Relaxed point defects in Ru2B3 (P63/mmc)

Each is one defect in a periodic cell, named by the atoms that it adds and removes. Nearby atoms may have rearranged, and its site needn't be the most stable one. Unless it was free, the lattice is the bulk crystal's, which may come from another functional.

Sn in place of one Ru atom (B54Ru35Sn), relaxed in r2SCAN:
90
Lattice="-8.7292 0 0 4.3646 -7.5597 0 0 0 12.758" pbc="T T T"
B -4.362 -5.878 0.374
B -1.451 -5.875 0.398
B 1.456 -5.875 0.398
B -5.82 -3.359 0.398
B -2.904 -3.359 0.398
B 0.003 -3.358 0.401
B -7.273 -0.841 0.398
B -4.362 -0.838 0.395
B -1.45 -0.841 0.398
Ru -2.912 -6.715 1.771
Ru 0.003 -6.718 1.788
Ru 2.918 -6.715 1.771
Ru -4.362 -4.204 1.771
Ru -1.452 -4.198 1.793
Ru 1.458 -4.198 1.793
Ru -5.816 -1.678 1.788
Ru -2.907 -1.678 1.788
Ru 0.003 -1.679 1.793
B -4.362 -5.878 3.204
B -1.453 -5.886 3.18
B 1.458 -5.886 3.18
B -5.81 -3.355 3.18
B -2.914 -3.355 3.18
B 0.003 -3.358 3.192
B -7.266 -0.834 3.18
B -4.362 -0.838 3.191
B -1.458 -0.834 3.18
Ru -2.893 -6.726 4.557
Ru 0.003 -6.717 4.587
Ru 2.899 -6.726 4.557
Ru -4.362 -4.182 4.557
Ru -1.458 -4.202 4.59
Ru 1.463 -4.202 4.59
Ru -5.818 -1.679 4.587
Ru -2.906 -1.679 4.587
Ru 0.003 -1.672 4.59
B -4.362 -5.878 5.998
B -1.442 -5.876 5.981
B 1.447 -5.876 5.981
B -5.824 -3.35 5.981
B -2.899 -3.35 5.981
B 0.003 -3.358 5.979
B -7.268 -0.849 5.981
B -4.362 -0.838 5.975
B -1.455 -0.849 5.981
B -2.859 -6.746 6.672
B 2.865 -6.746 6.672
B -4.362 -4.143 6.672
B 0.003 -6.723 6.767
B -1.452 -4.198 6.771
B 1.457 -4.198 6.771
B -5.812 -1.676 6.767
B -2.911 -1.676 6.767
B 0.003 -1.679 6.771
Ru -1.451 -5.878 8.163
Ru 1.457 -5.878 8.163
Ru -5.817 -3.358 8.164
Ru -2.906 -3.358 8.163
Ru 0.003 -3.358 8.159
Ru -7.271 -0.839 8.164
Ru -4.362 -0.838 8.154
Ru -1.452 -0.839 8.163
Sn -4.362 -5.878 8.279
B 0.003 -6.731 9.56
B -1.444 -4.194 9.568
B 1.45 -4.194 9.568
B -5.805 -1.672 9.56
B -2.918 -1.672 9.56
B 0.003 -1.688 9.568
B -2.766 -6.799 9.71
B 2.772 -6.799 9.71
B -4.362 -4.036 9.71
Ru -4.362 -5.878 10.954
Ru -1.429 -5.87 10.984
Ru 1.434 -5.87 10.984
Ru 0.003 -3.358 10.98
Ru -5.835 -3.342 10.984
Ru -2.888 -3.342 10.984
Ru -7.267 -0.863 10.984
Ru -1.457 -0.863 10.984
Ru -4.362 -0.838 10.972
B -2.901 -6.722 12.359
B 0.003 -6.72 12.376
B 2.906 -6.722 12.359
B -4.362 -4.191 12.359
B -1.446 -4.195 12.383
B 1.452 -4.195 12.383
B -5.815 -1.678 12.377
B -2.908 -1.678 12.376
B 0.003 -1.685 12.383

Sn in place of one B atom (B53Ru36Sn), relaxed in r2SCAN:
90
Lattice="-8.7292 0 0 4.3646 -7.5597 0 0 0 12.758" pbc="T T T"
B -1.416 -5.868 0.345
B 1.422 -5.868 0.345
B -5.844 -3.333 0.344
B -2.88 -3.333 0.345
B -7.263 -0.875 0.344
B -1.461 -0.874 0.345
B -4.362 -5.878 0.405
B 0.003 -3.358 0.393
B -4.362 -0.838 0.38
Ru -2.743 -6.813 1.681
Ru 2.749 -6.813 1.681
Ru -4.362 -4.009 1.681
Ru 0.003 -6.701 1.771
Ru -1.465 -4.206 1.775
Ru 1.471 -4.206 1.775
Ru -5.831 -1.687 1.772
Ru -2.892 -1.687 1.771
Ru 0.003 -1.663 1.775
Sn -4.362 -5.878 3.191
B -1.402 -5.888 3.191
B 1.408 -5.888 3.191
B 0.003 -3.358 3.191
B -5.833 -3.31 3.19
B -2.891 -3.31 3.19
B -7.238 -0.876 3.19
B -1.485 -0.876 3.19
B -4.362 -0.838 3.191
Ru 0.003 -6.701 4.61
Ru -1.465 -4.206 4.606
Ru 1.471 -4.206 4.606
Ru -5.831 -1.687 4.609
Ru -2.892 -1.687 4.61
Ru 0.003 -1.663 4.606
Ru -2.743 -6.813 4.7
Ru 2.748 -6.813 4.7
Ru -4.362 -4.009 4.7
B -4.362 -5.878 5.976
B -1.416 -5.868 6.037
B 1.422 -5.868 6.036
B 0.003 -3.358 5.988
B -5.844 -3.333 6.037
B -2.88 -3.333 6.037
B -7.263 -0.875 6.037
B -1.461 -0.874 6.036
B -4.362 -0.838 6.001
B -2.9 -6.722 6.815
B 0.003 -6.725 6.793
B 2.906 -6.722 6.815
B -4.362 -4.19 6.815
B -1.445 -4.194 6.791
B 1.451 -4.194 6.791
B -5.811 -1.675 6.793
B -2.913 -1.675 6.793
B 0.003 -1.686 6.791
Ru -4.362 -5.878 8.17
Ru -1.448 -5.878 8.183
Ru 1.454 -5.878 8.183
Ru -5.819 -3.355 8.183
Ru -2.904 -3.355 8.183
Ru 0.003 -3.358 8.174
Ru -7.27 -0.842 8.183
Ru -4.362 -0.838 8.177
Ru -1.453 -0.842 8.183
B -2.912 -6.716 9.569
B 0.003 -6.726 9.569
B 2.917 -6.715 9.569
B -4.362 -4.204 9.569
B -1.451 -4.198 9.57
B 1.457 -4.198 9.569
B -5.809 -1.674 9.569
B -2.914 -1.674 9.569
B 0.003 -1.679 9.569
Ru -4.362 -5.878 10.969
Ru -1.448 -5.878 10.956
Ru 1.454 -5.878 10.956
Ru -5.819 -3.355 10.956
Ru -2.904 -3.355 10.956
Ru 0.003 -3.358 10.965
Ru -7.27 -0.842 10.956
Ru -4.362 -0.838 10.962
Ru -1.453 -0.842 10.956
B -2.9 -6.722 12.324
B 0.003 -6.725 12.346
B 2.905 -6.722 12.324
B -4.362 -4.19 12.324
B -1.445 -4.194 12.348
B 1.451 -4.194 12.348
B -5.811 -1.675 12.346
B -2.913 -1.675 12.346
B 0.003 -1.686 12.348
